Relaxed structures: Ibam Ba2ZnBi2(110) on I-42d CuInSe2(101)

2 cells of Ba2ZnBi2(110) on 3 of CuInSe2(101), with [001] along [11-1]; the film is strained by +0.1% and −1.8% in the plane and +0.9% along its normal. The learned potential PET-MAD placed the film on the substrate, for up to three pairs of terminations. DFT then relaxed up to 6 Å on each side of the interface, with the rest of the substrate held and the rest of the film rigid, and the same atoms of each slab alone.

The interface (32 Ba, 32 Bi, 30 Cu, 30 In, 60 Se and 16 Zn atoms), relaxed in r2SCAN+rVV10:
200
Lattice="-2.893 6.4874 0 -14.4651 -6.4874 0 0 0 64.8" pbc="T T F"
Se -12.857 -4.429 6.708
Se -9.964 2.059 6.708
Se -4.178 2.059 6.708
Cu -14.464 -5.808 7.482
Cu -11.571 0.68 7.482
Cu -5.785 0.68 7.482
Cu -14.17 -3.112 8.077
Cu -8.384 -3.112 8.077
Cu -5.491 3.376 8.077
Se -13.161 -0.758 8.256
Se -7.375 -0.758 8.256
Se -4.482 5.729 8.256
In -11.69 -5.101 8.9
In -8.797 1.387 8.9
In -3.011 1.387 8.9
Se -15.82 -3.203 9.715
Se -10.034 -3.203 9.715
Se -7.141 3.284 9.715
In -11.594 -1.179 10.304
In -5.808 -1.179 10.304
In -2.915 5.309 10.304
Se -13.01 -5.686 11.106
Se -10.117 0.802 11.106
Se -4.331 0.802 11.106
Cu -14.465 -3.834 11.598
Cu -8.679 -3.834 11.598
Cu -5.786 2.654 11.598
Se -13.193 -1.889 12.246
Se -7.407 -1.889 12.246
Se -4.514 4.598 12.246
Cu -14.465 0.055 12.893
Cu -8.679 0.055 12.893
Cu -2.893 0.055 12.893
Se -13.019 1.922 13.384
Se -7.233 1.922 13.384
Se -1.447 1.921 13.384
In -11.572 -2.544 14.188
In -5.786 -2.544 14.188
In -2.893 3.944 14.188
Se -15.737 -0.599 14.835
Se -9.951 -0.599 14.835
Se -4.165 -0.599 14.835
In -14.465 -5.142 15.482
In -11.572 1.345 15.482
In -5.786 1.345 15.482
Se -13.019 -3.12 16.286
Se -7.233 -3.12 16.286
Se -4.34 3.368 16.286
Cu -14.465 -1.253 16.777
Cu -8.679 -1.253 16.777
Cu -2.893 -1.253 16.777
Se -13.193 0.691 17.425
Se -7.407 0.691 17.425
Se -1.621 0.691 17.425
Cu -11.572 -3.852 18.072
Cu -8.679 2.635 18.072
Cu -2.893 2.635 18.072
Se -15.912 -1.986 18.563
Se -10.126 -1.986 18.563
Se -7.233 4.502 18.563
In -14.465 -6.451 19.367
In -11.572 0.037 19.367
In -5.786 0.037 19.367
Se -12.844 -4.506 20.014
Se -9.951 1.981 20.014
Se -4.165 1.981 20.014
In -14.465 -2.562 20.661
In -8.679 -2.562 20.661
In -5.786 3.926 20.661
Se -13.019 -0.54 21.465
Se -7.233 -0.54 21.465
Se -1.447 -0.54 21.465
Cu -11.572 -5.16 21.956
Cu -8.679 1.327 21.956
Cu -2.893 1.327 21.956
Se -10.3 -3.216 22.604
Se -7.407 3.271 22.604
Se -1.621 3.271 22.604
Cu -11.572 -1.272 23.251
Cu -5.786 -1.272 23.251
Cu -2.893 5.216 23.251
Se -15.912 0.595 23.742
Se -10.126 0.595 23.742
Se -4.34 0.595 23.742
In -14.465 -3.87 24.546
In -8.679 -3.87 24.546
In -5.786 2.617 24.546
Se -12.844 -1.926 25.193
Se -7.058 -1.926 25.193
Se -4.165 4.561 25.193
In -14.465 0.018 25.84
In -8.679 0.018 25.84
In -2.893 0.018 25.84
Se -10.168 -4.419 26.584
Se -7.16 2.013 26.671
Se -1.448 2.033 26.669
Cu -11.611 -2.59 27.146
Cu -8.602 3.904 27.102
Cu -2.965 3.834 27.186
Se -16.223 -0.606 27.695
Se -10.35 -0.623 27.714
Se -4.445 -0.654 27.831
Cu -11.458 1.429 28.251
Cu -5.711 1.327 28.527
Cu -14.551 -5.177 28.557
Se -13.076 -3.282 28.913
Se -10.043 3.197 28.892
Se -4.138 3.04 29.182
In -8.58 -1.273 29.528
In -14.53 -1.207 29.518
In -5.678 5.077 29.716
Se -13.016 0.878 30.036
Se -7.314 0.819 30.26
Se -1.185 0.514 30.56
In -11.641 -3.705 31.079
In -9.541 2.172 31.448
In -2.724 2.482 31.504
Se -7.494 4.313 31.473
Se -10.123 -1.619 31.606
Se -15.491 -1.989 31.802
Ba -5.548 0.463 32.826
Ba -12.949 -0.269 32.9
Bi -5.801 3.9 33.616
Ba -3.006 6.059 33.698
Bi -12.529 -3.79 33.852
Ba -9.196 -2.087 34.652
Bi -2.616 2 34.703
Bi -10.941 1.043 35.384
Zn -3.494 -0.657 35.494
Zn -13.685 1.645 35.73
Zn -5.065 2.159 35.817
Zn -12.31 -1.303 35.992
Bi -6.318 -0.326 36.298
Bi -15.001 -0.717 36.423
Ba -8.192 2.79 36.665
Ba -14.042 -4.057 36.922
Bi -5.108 4.219 37.672
Bi -10.893 -2.725 37.868
Ba -12.38 0.721 38.593
Ba -3.701 0.721 38.593
Ba -16.702 -1.234 39.544
Ba -8.023 -1.234 39.544
Bi -15.249 -4.484 40.25
Bi -9.463 2.004 40.25
Ba -12.144 -3.058 41.302
Ba -6.358 3.429 41.302
Bi -14.11 -0.036 41.712
Bi -5.431 -0.036 41.712
Zn -15.299 -2.535 42.349
Zn -6.62 -2.535 42.349
Zn -13.858 -5.787 42.36
Zn -8.072 0.7 42.36
Bi -9.26 -1.804 42.993
Bi -3.474 4.683 42.993
Ba -11.225 1.222 43.401
Ba -2.546 1.222 43.401
Bi -13.898 -3.846 44.455
Bi -8.112 2.642 44.455
Ba -15.344 -0.609 45.161
Ba -6.665 -0.609 45.161
Ba -10.987 -2.563 46.112
Ba -5.201 3.924 46.112
Bi -12.427 0.675 46.818
Bi -3.748 0.675 46.818
Ba -15.108 -4.387 47.87
Ba -9.322 2.1 47.87
Bi -8.395 -1.365 48.28
Bi -2.609 5.122 48.28
Zn -9.584 -3.865 48.916
Zn -11.036 -0.629 48.928
Zn -2.357 -0.629 48.928
Zn -3.798 2.623 48.916
Bi -12.224 -3.134 49.561
Bi -6.438 3.354 49.561
Ba -14.189 -0.107 49.969
Ba -5.51 -0.107 49.969
Bi -11.076 1.312 51.023
Bi -2.397 1.312 51.023
Ba -9.629 -1.938 51.729
Ba -3.843 4.55 51.729
Ba -13.951 -3.893 52.679
Ba -8.165 2.595 52.679
Bi -15.381 -0.641 53.36
Bi -6.702 -0.641 53.36
Ba -12.226 0.781 54.482
Ba -3.547 0.781 54.482
Bi -11.316 -2.709 54.848
Bi -5.53 3.778 54.848
Zn -12.507 -5.248 55.456
Zn -13.991 -1.905 55.454
Zn -5.311 -1.905 55.454
Zn -6.721 1.24 55.456
Bi -15.142 -4.42 56.174
Bi -9.356 2.067 56.174
Ba -8.412 -1.403 56.487
Ba -2.626 5.085 56.487
Bi -13.976 -0.015 57.596
Bi -5.297 -0.015 57.596
Ba -12.595 -3.285 58.078
Ba -6.809 3.203 58.078

The strained slab of Ibam Ba2ZnBi2(110) alone (32 Ba, 32 Bi and 16 Zn atoms), relaxed in r2SCAN+rVV10:
80
Lattice="-2.893 6.4874 0 -14.4651 -6.4874 0 0 0 38.4" pbc="T T F"
Ba -13.749 0.197 6.779
Ba -5.071 0.202 6.779
Bi -12.331 -3.058 7.262
Bi -6.546 3.433 7.263
Ba -9.262 -1.692 8.392
Ba -3.478 4.799 8.394
Bi -11.195 1.336 8.7
Bi -2.517 1.339 8.702
Zn -10.94 -4.338 9.387
Zn -12.353 -1.17 9.388
Zn -3.677 -1.168 9.389
Zn -5.156 2.152 9.388
Bi -15.039 -0.382 9.98
Bi -6.362 -0.38 9.98
Ba -14.105 -3.857 10.343
Ba -8.321 2.631 10.342
Bi -10.95 -2.442 11.493
Bi -5.166 4.047 11.493
Ba -12.389 0.81 12.157
Ba -3.71 0.81 12.157
Ba -16.711 -1.145 13.107
Ba -8.032 -1.145 13.107
Bi -15.258 -4.394 13.813
Bi -9.472 2.093 13.813
Ba -12.153 -2.969 14.865
Ba -6.367 3.518 14.865
Bi -14.12 0.053 15.276
Bi -5.441 0.053 15.276
Zn -13.867 -5.698 15.923
Zn -15.308 -2.446 15.912
Zn -6.629 -2.446 15.912
Zn -8.081 0.789 15.923
Bi -9.269 -1.715 16.556
Bi -3.483 4.772 16.556
Ba -11.234 1.311 16.964
Ba -2.555 1.311 16.964
Bi -13.907 -3.757 18.018
Bi -8.121 2.731 18.018
Ba -15.354 -0.52 18.724
Ba -6.674 -0.519 18.724
Ba -10.996 -2.474 19.675
Ba -5.21 4.013 19.675
Bi -12.436 0.764 20.381
Bi -3.757 0.764 20.381
Ba -15.117 -4.298 21.433
Ba -9.331 2.189 21.433
Bi -8.405 -1.276 21.843
Bi -2.619 5.211 21.843
Zn -9.593 -3.776 22.48
Zn -11.045 -0.54 22.491
Zn -2.366 -0.54 22.491
Zn -3.807 2.712 22.48
Bi -12.233 -3.045 23.124
Bi -6.447 3.443 23.124
Ba -14.198 -0.018 23.532
Ba -5.519 -0.018 23.532
Bi -11.085 1.401 24.586
Bi -2.406 1.401 24.586
Ba -9.639 -1.849 25.292
Ba -3.853 4.639 25.292
Ba -13.96 -3.804 26.242
Ba -8.174 2.684 26.242
Bi -15.391 -0.552 26.923
Bi -6.711 -0.552 26.923
Ba -12.235 0.87 28.045
Ba -3.556 0.87 28.045
Bi -11.325 -2.62 28.411
Bi -5.539 3.867 28.411
Zn -12.517 -5.159 29.019
Zn -14 -1.816 29.017
Zn -5.321 -1.816 29.017
Zn -6.731 1.329 29.019
Bi -15.151 -4.331 29.737
Bi -9.365 2.157 29.737
Ba -8.421 -1.313 30.05
Ba -2.635 5.174 30.05
Bi -13.986 0.074 31.159
Bi -5.306 0.074 31.159
Ba -12.604 -3.196 31.641
Ba -6.818 3.292 31.641

The interface (32 Ba, 32 Bi, 30 Cu, 30 In, 60 Se and 16 Zn atoms), relaxed in r2SCAN+rVV10:
200
Lattice="-2.893 6.4874 0 -14.4651 -6.4874 0 0 0 64.8" pbc="T T F"
Se -13.08 -0.687 6.55
Se -7.294 -0.687 6.55
Se -4.401 5.8 6.55
Se -15.65 -3.128 7.718
Se -9.864 -3.128 7.718
Se -6.971 3.359 7.718
In -14.028 1.174 7.926
In -8.242 1.174 7.926
In -2.456 1.174 7.926
In -11.549 -1.331 8.492
In -5.763 -1.331 8.492
In -2.87 5.156 8.492
Se -13.145 -5.708 9.453
Se -10.252 0.78 9.453
Se -4.466 0.78 9.453
Cu -14.609 -3.773 9.775
Cu -8.823 -3.773 9.775
Cu -5.93 2.715 9.775
Se -13.173 -1.92 10.487
Se -7.387 -1.92 10.487
Se -4.494 4.567 10.487
Cu -14.447 0.029 11.116
Cu -8.661 0.029 11.116
Cu -2.875 0.029 11.116
Se -13.031 1.921 11.644
Se -7.245 1.921 11.644
Se -1.458 1.921 11.644
In -11.572 -2.544 12.438
In -5.786 -2.544 12.438
In -2.893 3.944 12.438
Se -15.737 -0.599 13.086
Se -9.951 -0.599 13.086
Se -4.165 -0.599 13.086
In -14.465 -5.142 13.733
In -11.572 1.345 13.733
In -5.786 1.345 13.733
Se -13.019 -3.12 14.537
Se -7.233 -3.12 14.537
Se -4.34 3.368 14.537
Cu -14.465 -1.253 15.028
Cu -8.679 -1.253 15.028
Cu -2.893 -1.253 15.028
Se -13.193 0.691 15.675
Se -7.407 0.691 15.675
Se -1.621 0.691 15.675
Cu -11.572 -3.852 16.323
Cu -8.679 2.635 16.323
Cu -2.893 2.635 16.323
Se -15.912 -1.986 16.814
Se -10.126 -1.986 16.814
Se -7.233 4.502 16.814
In -14.465 -6.451 17.617
In -11.572 0.037 17.617
In -5.786 0.037 17.617
Se -12.844 -4.506 18.265
Se -9.951 1.981 18.265
Se -4.165 1.981 18.265
In -14.465 -2.562 18.912
In -8.679 -2.562 18.912
In -5.786 3.926 18.912
Se -13.019 -0.54 19.716
Se -7.233 -0.54 19.716
Se -1.447 -0.54 19.716
Cu -11.572 -5.16 20.207
Cu -8.679 1.327 20.207
Cu -2.893 1.327 20.207
Se -10.3 -3.216 20.854
Se -7.407 3.271 20.854
Se -1.621 3.271 20.854
Cu -11.572 -1.272 21.502
Cu -5.786 -1.272 21.502
Cu -2.893 5.216 21.502
Se -15.912 0.595 21.992
Se -10.126 0.595 21.992
Se -4.34 0.595 21.992
In -14.465 -3.87 22.796
In -8.679 -3.87 22.796
In -5.786 2.617 22.796
Se -12.844 -1.926 23.444
Se -7.058 -1.926 23.444
Se -4.165 4.561 23.444
In -14.465 0.018 24.091
In -8.679 0.018 24.091
In -2.893 0.018 24.091
Se -10.126 -4.447 24.895
Se -7.233 2.041 24.895
Se -1.447 2.041 24.895
Cu -11.572 -2.58 25.386
Cu -5.786 -2.58 25.386
Cu -2.893 3.907 25.386
Se -16.086 -0.636 26.033
Se -10.3 -0.636 26.033
Se -4.514 -0.636 26.033
Cu -14.4 -5.126 26.637
Cu -11.573 1.311 26.71
Cu -5.828 1.263 26.679
Se -4.381 3.141 27.055
Se -12.961 -3.302 27.233
Se -10.121 3.18 27.197
In -14.405 -1.247 27.941
In -8.756 -1.355 28.003
In -5.833 5.088 27.981
Se -1.269 0.563 28.498
Se -7.196 0.654 28.551
Se -12.876 0.759 28.693
In -2.871 2.554 29.08
In -8.795 2.572 29.38
In -11.677 -3.816 29.505
Se -15.905 -1.91 30.013
Cu -5.437 0.158 29.966
Se -4.37 -1.899 30.132
Cu -11.028 0.375 30.107
Cu -14.184 -6.163 30.185
Se -10.101 -1.815 30.227
Cu -14.406 -3.413 30.866
Se -4.448 1.992 30.953
Se -12.889 -4.908 31.612
Se -10.111 2.028 31.56
Cu -5.877 3.702 31.785
Cu -8.971 -2.964 32.05
Ba -12.476 0.233 33.088
Ba -3.39 0.306 33.349
Bi -10.695 -2.842 33.974
Bi -4.782 3.766 34.088
Ba -8.104 2.268 34.569
Ba -13.798 -4.238 34.944
Bi -6.117 -0.764 35.209
Bi -14.822 -0.82 35.356
Zn -3.545 -1.569 36.031
Zn -12.141 -1.446 36.017
Zn -13.529 1.656 35.955
Zn -4.991 1.66 35.988
Bi -10.868 0.982 36.498
Bi -2.257 0.988 36.641
Ba -8.92 -2.041 36.971
Ba -3.237 4.427 37.085
Bi -12.09 -3.466 38.02
Bi -6.394 2.984 38.06
Ba -13.57 -0.22 38.764
Ba -4.891 -0.22 38.764
Ba -15.034 -4.752 39.715
Ba -9.248 1.735 39.715
Bi -16.487 -1.503 40.421
Bi -7.808 -1.503 40.421
Ba -10.913 -2.928 41.473
Ba -5.127 3.559 41.473
Bi -11.84 0.537 41.883
Bi -3.161 0.537 41.883
Zn -7.758 -3.451 42.52
Zn -9.199 -0.199 42.531
Zn -0.52 -0.199 42.531
Zn -1.972 3.037 42.52
Bi -13.797 -4.182 43.164
Bi -8.011 2.306 43.164
Ba -14.725 -0.721 43.572
Ba -6.046 -0.721 43.572
Bi -9.159 -2.14 44.626
Bi -3.373 4.347 44.626
Ba -10.606 1.11 45.332
Ba -1.927 1.11 45.332
Ba -12.07 -3.423 46.283
Ba -6.284 3.065 46.283
Bi -13.523 -0.173 46.989
Bi -4.844 -0.173 46.989
Ba -16.628 -1.599 48.041
Ba -7.949 -1.599 48.041
Bi -14.662 -4.621 48.451
Bi -8.876 1.867 48.451
Zn -12.021 -5.357 49.099
Zn -13.473 -2.121 49.087
Zn -4.794 -2.121 49.087
Zn -6.235 1.131 49.099
Bi -10.833 -2.852 49.732
Bi -5.047 3.635 49.732
Ba -11.761 0.608 50.14
Ba -3.082 0.608 50.14
Bi -14.874 -0.811 51.193
Bi -6.195 -0.811 51.193
Ba -13.428 -4.048 51.9
Ba -7.642 2.439 51.9
Ba -9.106 -2.093 52.85
Ba -3.32 4.394 52.85
Bi -10.569 1.143 53.531
Bi -1.89 1.143 53.531
Ba -13.724 -0.279 54.653
Ba -5.045 -0.279 54.653
Bi -11.741 -3.277 55.019
Bi -5.955 3.211 55.019
Zn -10.55 -0.739 55.627
Zn -1.871 -0.739 55.627
Zn -11.959 2.407 55.625
Zn -3.28 2.407 55.625
Bi -16.594 -1.566 56.345
Bi -7.915 -1.566 56.345
Ba -14.645 -4.583 56.658
Ba -8.859 1.904 56.658
Bi -11.974 0.516 57.767
Bi -3.295 0.516 57.767
Ba -10.462 -2.701 58.248
Ba -4.676 3.786 58.248
